Relaxed structures from a DFT study of an O vacancy near the interface of SiO2 on Si3N4

They can include metastable forms and reference structures, such as a clean host or a free molecule. Learned potentials proposed many of the starting structures, and made any amorphous part.

A periodic cell (H22N162O149Si194), relaxed in HSE06:
527
Lattice="11.3 11.3 0 -11.3 11.3 0 0.0291 0.0511 25.4063" pbc="T T T"
Si 1.021 19.229 0.003
O -5 10.148 0.122
O 6.3 10.145 0.142
Si -4.441 8.624 0.215
Si 6.857 8.623 0.24
O -2.301 5.923 0.347
N 1.792 6.494 0.349
Si -8.092 9.708 0.284
Si 3.218 9.734 0.304
O -0.828 10.595 0.337
O 10.491 10.584 0.343
O -2.244 17.143 0.327
N -0.59 7.888 0.41
N 1.782 17.768 0.367
N -0.599 19.168 0.466
Si -1.654 2.263 0.704
Si -1.681 13.56 0.726
O 5.004 5.921 0.793
N -7.111 8.362 0.811
N 4.193 8.37 0.812
O 4.989 17.219 0.792
N 1.676 9.282 0.877
N 1.672 20.562 0.88
O -0.207 2.962 0.957
O -0.236 14.264 0.979
Si 1.163 2.038 1.063
N -7.526 11.134 1.062
N 3.781 11.148 1.089
Si 1.134 13.338 1.07
Si -5.162 16.097 1.088
Si 6.125 16.103 1.088
N -2.991 3.105 1.295
Si 3.485 3.849 1.335
Si -5.792 10.919 1.266
Si 5.512 10.912 1.289
N -3.013 14.399 1.327
Si 3.475 15.131 1.328
Si -1.291 6.635 1.394
Si -1.294 17.889 1.41
N -5.034 12.344 1.63
N 6.279 12.337 1.626
O 2.548 13.843 1.671
O -8.736 13.857 1.686
N -6.207 14.82 1.734
N 5.089 14.815 1.723
N -4.668 7.971 1.81
N 6.625 7.962 1.829
N 9.278 12.187 1.841
Si -0.686 11.132 1.895
Si 10.632 11.137 1.895
N -2.041 12.177 1.861
N -0.095 5.533 2.001
Si 1.528 6.153 1.97
N -0.092 16.805 2.031
Si 1.526 17.433 1.99
Si -3.531 12.899 2.11
Si 7.784 12.906 2.08
N 0.693 0.893 2.218
N 0.664 12.195 2.231
N 2.717 4.98 2.343
N 2.72 16.262 2.346
N -4.186 5.295 2.431
Si -6.261 8.426 2.366
Si 5.032 8.417 2.375
N -4.184 16.583 2.438
Si 1.309 9.207 2.577
Si 1.313 20.499 2.583
Si -5.781 13.463 2.737
Si 5.525 13.461 2.72
Si -3.259 3.905 2.801
N -6.09 10.067 2.781
N 5.201 10.056 2.804
Si -3.269 15.193 2.841
Si -3.896 6.94 2.943
N -2.143 7.132 2.889
H -1.023 9.053 2.933
N -0.315 9.776 2.862
Si -7.54 11.026 2.87
Si 3.754 11.026 2.885
N -2.151 18.387 2.898
H -1.014 20.361 2.942
N -0.306 21.083 2.868
Si -3.905 18.224 2.954
N 1.489 7.559 3.079
N 1.481 18.849 3.092
N 7.08 13.858 3.409
Si -0.317 4.642 3.456
H 3.64 6.873 3.469
N -8.901 10.189 3.517
N 2.378 10.199 3.521
N -4.23 13.844 3.451
Si -0.315 15.912 3.483
H 3.632 18.22 3.5
N -6.991 12.568 3.637
N 4.311 12.572 3.624
N 0.877 3.442 3.745
N -1.807 3.875 3.739
N -6.878 7.514 3.7
N 4.412 7.481 3.69
Si 0.727 1.706 3.832
Si 0.707 12.996 3.849
N 0.887 14.725 3.761
N -1.805 15.136 3.772
Si 2.384 4.25 3.854
Si 2.39 15.543 3.859
H -1.554 1.878 4.119
H -1.565 13.179 4.143
N -0.812 1.284 4.451
Si -1.631 6.766 4.533
N -0.828 12.595 4.505
Si -1.64 17.999 4.534
N -0.132 6.028 4.641
N -4.454 7.409 4.57
N 6.833 7.372 4.581
N 2.425 5.675 4.739
Si 1.358 6.932 4.724
N 2.43 16.972 4.736
N -0.127 17.294 4.665
Si 1.358 18.224 4.738
N -9.323 12.451 4.912
N 1.973 12.453 4.909
N 3.433 3.529 4.999
N 3.459 14.836 4.992
N -2.835 5.6 5.124
Si -9.369 10.725 5.109
Si 1.891 10.731 5.114
Si -7.757 13.166 5.121
Si 3.539 13.17 5.095
N -2.86 16.838 5.127
Si -6.028 7.242 5.167
Si 5.251 7.196 5.159
H 7.446 13.784 5.18
H -3.863 13.703 5.346
Si -2.254 4.056 5.454
Si -2.266 15.308 5.496
N 0.33 10.455 5.721
N 0.366 21.706 5.679
N -2.032 7.85 5.844
Si 10.321 11.597 5.774
N -2.026 19.066 5.839
Si -3.495 6.894 5.92
Si -1.01 11.663 5.87
N 8.091 14.034 5.939
Si -3.507 18.142 5.922
Si 3.317 4.991 5.967
N 4.884 5.652 6.026
Si 3.348 16.304 5.953
N 4.9 16.997 6.017
N -3.19 13.988 6.064
N 1.863 7.708 6.214
N 3.079 10.149 6.242
N 1.906 19.008 6.216
N -8.178 10.168 6.254
H 5.583 10.673 6.321
N 8.958 10.666 6.254
H -0.446 5.035 6.378
N -2.363 10.746 6.424
H -0.474 16.311 6.433
N 5.071 8.273 6.545
H -5.687 10.701 6.501
N -6.181 8.307 6.575
N -1.111 4.323 6.653
N 4.216 12.832 6.657
N -7.09 12.851 6.707
N -1.143 15.6 6.705
Si -7.897 8.545 6.804
Si 3.364 8.527 6.793
Si -1.993 9.125 6.942
Si 4.331 11.126 6.919
Si -1.984 20.372 6.882
Si -6.974 11.152 7.016
N -0.545 0.839 7.315
N 2.284 5.175 7.374
N -4.26 6.601 7.402
Si 0.383 10.671 7.426
N -0.541 12.174 7.413
N 2.339 16.48 7.373
Si -5.484 16.562 7.439
Si 5.834 16.606 7.425
N -4.287 17.853 7.396
Si 0.379 21.931 7.386
Si 7.496 13.797 7.523
N 6.098 14.869 7.616
Si 1.835 6.801 7.743
N 7.709 9.16 7.716
Si 8.013 10.892 7.717
Si -3.772 13.784 7.677
N -5.193 14.841 7.706
Si 1.888 18.101 7.742
Si 6.34 8.134 7.835
Si -4.919 8.181 7.897
N -3.529 9.198 7.889
N 6.832 12.165 7.862
N -0.521 20.572 7.942
N -0.528 9.322 7.992
Si -3.213 10.94 7.976
N -4.443 12.178 8.048
Si 4.724 13.856 8.041
Si -6.604 13.863 8.124
Si -1.036 3.8 8.24
N -9.649 11.503 8.159
N 1.662 11.53 8.188
N 0.591 3.154 8.269
N 3.179 7.69 8.319
N 0.626 14.471 8.268
Si -1.017 15.082 8.291
N 3.213 19.012 8.33
Si 0.545 1.49 8.415
N -2.356 2.715 8.491
Si 0.567 12.816 8.498
Si 1.954 4.069 8.629
N 4.283 10.822 8.641
Si 2.004 15.366 8.618
N -2.327 14.009 8.685
N 4.909 5.534 8.842
N -7.05 10.871 8.753
N 0.585 6.971 8.94
N -8.038 14.391 8.895
N 3.322 14.393 8.857
N 4.971 16.882 8.853
N 0.634 18.248 8.93
N 8.896 11.162 9.164
Si 5.716 11.661 9.186
Si 0.264 8.623 9.315
Si -5.605 11.705 9.327
Si 0.261 19.893 9.29
Si -6.954 7.046 9.448
Si 4.311 7.01 9.427
N 5.64 8.129 9.444
Si 2.682 10.935 9.403
N -5.648 8.204 9.504
Si -8.693 10.969 9.459
N -2.39 11.3 9.483
N -1.087 4.872 9.579
Si 9.416 12.759 9.568
N 5.183 13.166 9.642
N -1.042 16.176 9.6
H -6.029 16.277 9.606
H 5.336 16.317 9.609
N -6.208 13.194 9.76
N 1.745 9.535 9.857
Si -1.772 12.87 9.902
N 1.701 20.844 9.877
N -0.208 1.27 9.969
N 1.681 4.85 10.148
H -1.949 4.863 10.101
N -0.062 12.683 10.132
N 1.743 16.123 10.15
H -1.887 16.17 10.149
Si 0.226 5.766 10.197
Si 0.291 17.044 10.188
N 6.494 10.636 10.267
Si -7.76 13.605 10.438
Si 3.68 13.599 10.371
N -4.796 10.751 10.459
N 2.622 12.238 10.64
Si 8.076 11.165 10.656
N -8.899 12.287 10.692
Si 5.918 9.116 10.815
N -0.371 8.721 10.909
Si -5.424 9.2 10.898
N -0.393 19.949 10.871
N 3.865 6.476 11.013
H -2.503 7.12 11.034
Si -3.212 11.33 10.976
N 8.441 12.867 10.959
N 3.88 17.782 11.015
H -2.495 18.298 11.013
Si 2.893 5.035 11.329
Si 2.957 16.31 11.329
Si 0.639 0.854 11.376
Si 1 12.257 11.429
N -2.596 12.983 11.401
Si 1.211 9.225 11.453
Si 1.162 20.494 11.465
N -7.71 14.791 11.723
N 3.717 14.767 11.671
Si -1.326 18.804 11.742
N -0.147 6.295 11.836
Si -1.334 7.596 11.786
N -0.121 17.528 11.818
O 7.115 8.732 11.878
N -6.868 9.143 11.915
N 4.536 9.115 11.889
O -4.277 8.796 12.008
N 8.751 10.75 12.204
Si -7.549 7.598 12.305
Si 3.79 7.607 12.303
N -10.418 10.658 12.268
N 1.018 10.691 12.254
N 2.07 8.027 12.398
N 2.028 19.292 12.406
Si 9.089 12.465 12.468
N -0.52 1.604 12.591
N -2.749 10.89 12.595
O 2.209 5.438 12.758
O 2.246 16.703 12.752
Si 1.148 6.646 12.921
O 5.662 16.002 12.902
Si 1.145 17.883 12.919
Si 7.503 9.911 12.975
N 6.149 11.025 12.998
O -5.724 15.924 12.991
N -5.4 11.023 13.143
Si -2.48 12.574 13.09
Si -4.025 9.955 13.156
Si 4.57 14.812 13.213
N -1.739 8.216 13.34
Si 4.697 10.179 13.275
Si -6.932 14.847 13.299
N -1.704 19.429 13.29
Si -6.839 10.154 13.352
O 3.369 11.065 13.451
H -1.107 20.216 13.52
H -1.176 9.029 13.564
O -8.159 11.056 13.555
Si 0.42 13.128 13.617
O 5.424 13.502 13.558
N -6.672 6.976 13.732
N 4.67 6.996 13.736
O 8.055 12.922 13.656
O -6.36 13.408 13.699
Si -9.719 10.707 13.816
Si 1.818 10.715 13.754
Si -5.285 5.929 13.896
O -3.854 6.737 13.88
Si 6.529 12.411 13.929
O -3.785 13.11 13.893
Si -5.286 17.192 13.909
O -3.851 18.008 13.853
Si 0.075 1.886 14.145
Si -5.205 12.4 14.121
O 1.159 3.07 14.189
N -1.213 12.994 14.23
O 1.097 14.477 14.195
O 0.829 6.914 14.497
Si -2.942 7.941 14.538
O 1.176 11.967 14.483
O 3.601 15.034 14.528
O 0.75 18.13 14.481
Si -2.898 19.197 14.491
N 7.594 9.413 14.626
O -10.466 11.843 14.648
O 3.49 3.897 14.661
O 1.538 9.451 14.686
O 1.37 20.67 14.66
N -3.893 9.376 14.757
N -6.627 9.43 14.918
N 4.893 9.495 14.862
O -1.073 2.2 15.216
Si -6.895 7.794 15.232
Si 4.542 7.876 15.219
Si 2.242 14.631 15.348
O -5.053 16.425 15.325
O 6.207 16.424 15.301
Si 2.173 3.327 15.437
Si 1.548 8.031 15.445
O 6.405 11.797 15.439
Si 1.426 19.267 15.441
Si 6.306 10.159 15.612
O -5.253 11.721 15.603
Si -5.225 10.069 15.7
O 3.065 7.621 15.801
O 2.928 18.802 15.783
O -2.209 19.036 15.938
O -2.221 7.756 15.968
Si -1.181 13.233 16.034
O -8.912 13.2 16.232
O 2.472 13.237 16.18
O -5.784 7.311 16.326
O 5.652 7.364 16.311
O -0.858 14.772 16.381
O 1.586 15.729 16.392
O 1.428 4.36 16.476
Si -5.023 5.918 16.703
Si -4.938 17.244 16.706
Si -1.101 1.99 16.812
O -0.878 5.768 16.815
O 0.019 12.436 16.819
O -2.558 12.882 16.816
O 0.836 8.229 16.87
O -0.733 17.202 16.894
O 0.753 19.556 16.87
Si 0.106 15.847 17.104
Si -2.06 6.776 17.237
O 6.142 9.949 17.225
Si 1.59 12.262 17.191
O 8.719 12.803 17.163
Si -2.002 18.117 17.247
O 0.067 0.993 17.283
O -3.546 6.11 17.343
O -5.324 9.791 17.293
O -3.454 17.381 17.347
Si 0.121 4.658 17.42
O -9.359 10.593 17.444
O 1.815 10.634 17.387
Si -9.627 12.216 17.359
O -0.81 3.361 17.579
O -5.803 16.4 17.73
O 5.415 16.354 17.71
Si 1.186 9.282 18.067
Si 1.19 20.575 18.064
Si -3.263 13.013 18.28
O -4.367 11.877 18.442
O 4.619 14.047 18.376
O -6.603 14.089 18.375
Si 7.929 13.059 18.54
O -4.002 14.459 18.464
Si -5.475 10.742 18.597
Si 5.781 10.758 18.595
O 2.15 12.855 18.609
O 7.229 14.518 18.569
O -1.652 7.467 18.655
O -0.25 9.677 18.707
O 4.305 11.421 18.7
O 6.773 11.993 18.697
O -9.031 12.872 18.716
Si -5.447 15.172 18.702
Si 5.746 15.156 18.722
O 0.244 15.718 18.711
O -1.688 18.86 18.661
O -0.213 21.019 18.747
O -6.889 11.492 18.788
O 0.525 5.107 18.899
Si 3.709 12.894 19.062
Si -7.472 12.955 19.131
O 2.117 19.73 19.115
O 2.103 8.466 19.171
Si -1.338 8.804 19.534
O -2.21 12.707 19.476
Si -1.347 20.18 19.55
O 9.001 12.779 19.707
O -2.769 9.5 19.753
O 8.541 9.624 19.778
O 6.001 9.847 19.926
O -5.283 9.864 19.945
O -5.501 15.912 20.139
O 3.868 6.594 20.166
O 5.704 15.897 20.151
O 3.777 17.812 20.161
Si 0.601 16.075 20.251
Si 2.405 18.678 20.332
Si 2.53 7.501 20.437
O 1.162 17.609 20.408
Si 0.728 4.997 20.492
O 3.784 13.32 20.621
O 1.778 15.052 20.643
O 1.827 3.832 20.709
O -7.396 13.423 20.67
Si -3.938 9.82 20.836
O 1.338 6.465 20.873
Si 7.338 9.864 20.852
Si 4.874 5.618 21.021
O -0.701 8.724 21.037
Si -2.3 12.262 21.042
Si 4.785 16.879 21.047
O -0.733 20.053 21.057
Si 8.944 12.294 21.247
O -0.711 15.803 21.2
O -0.643 4.579 21.305
O -3.601 11.324 21.386
Si 3.125 3.27 21.491
O -1.035 11.345 21.469
O 7.633 11.341 21.507
Si 3.052 14.494 21.454
O 10.213 11.365 21.624
O 2.887 8.46 21.706
O 2.661 19.558 21.683
O -2.331 13.675 21.832
O 4.006 4.565 21.899
O 5.814 6.528 21.947
O 3.926 15.792 21.896
O -2.332 2.421 22.019
O -5.571 6.515 21.953
O -4.072 8.698 22
O 7.247 8.724 22.001
Si -0.458 9.965 22.088
Si -0.491 21.258 22.147
O 1.12 10.258 22.332
Si -1.316 14.822 22.369
O 1.095 21.524 22.369
Si -1.259 3.566 22.456
Si -4.539 7.379 22.849
O -8.636 13.806 22.813
O 2.58 13.758 22.787
Si 6.805 7.409 22.864
Si 2.187 9.21 22.948
Si 2.118 20.408 22.941
O -0.015 2.7 22.995
O -0.077 13.998 22.982
O -3.26 6.459 23.25
O -3.212 17.806 23.285
O -1.167 9.525 23.472
O -1.191 20.769 23.514
O -2.076 15.579 23.586
Si 1.405 2.964 23.68
O -1.979 4.334 23.691
Si 1.343 14.251 23.669
O 1.444 4.641 23.753
O 1.271 8.161 23.786
O 1.415 15.924 23.762
O 1.193 19.401 23.811
O 3.673 6.547 24.012
O -8.116 9.721 24.026
O 3.647 17.835 24.016
O 3.211 9.831 24.057
Si -2.984 5.365 24.429
N -5.216 7.776 24.376
N 6.102 7.788 24.384
Si -2.976 16.647 24.407
Si 2.532 5.518 24.59
Si 2.511 16.796 24.595
H -1.739 1.829 24.738
H -1.771 13.136 24.757
O 1.504 1.91 24.908
O 1.445 13.208 24.908
O -4.383 4.762 25.028
O -4.378 16.066 25.023
Si -6.613 7.156 25.134
Si 4.704 7.163 25.136
Si -1.354 9.289 25.059
Si -1.353 20.566 25.105
O 3.341 4.249 25.195
O 3.334 15.534 25.188
O -2.873 8.881 25.293
Si 1.069 8.01 25.378
O 8.431 8.874 25.363
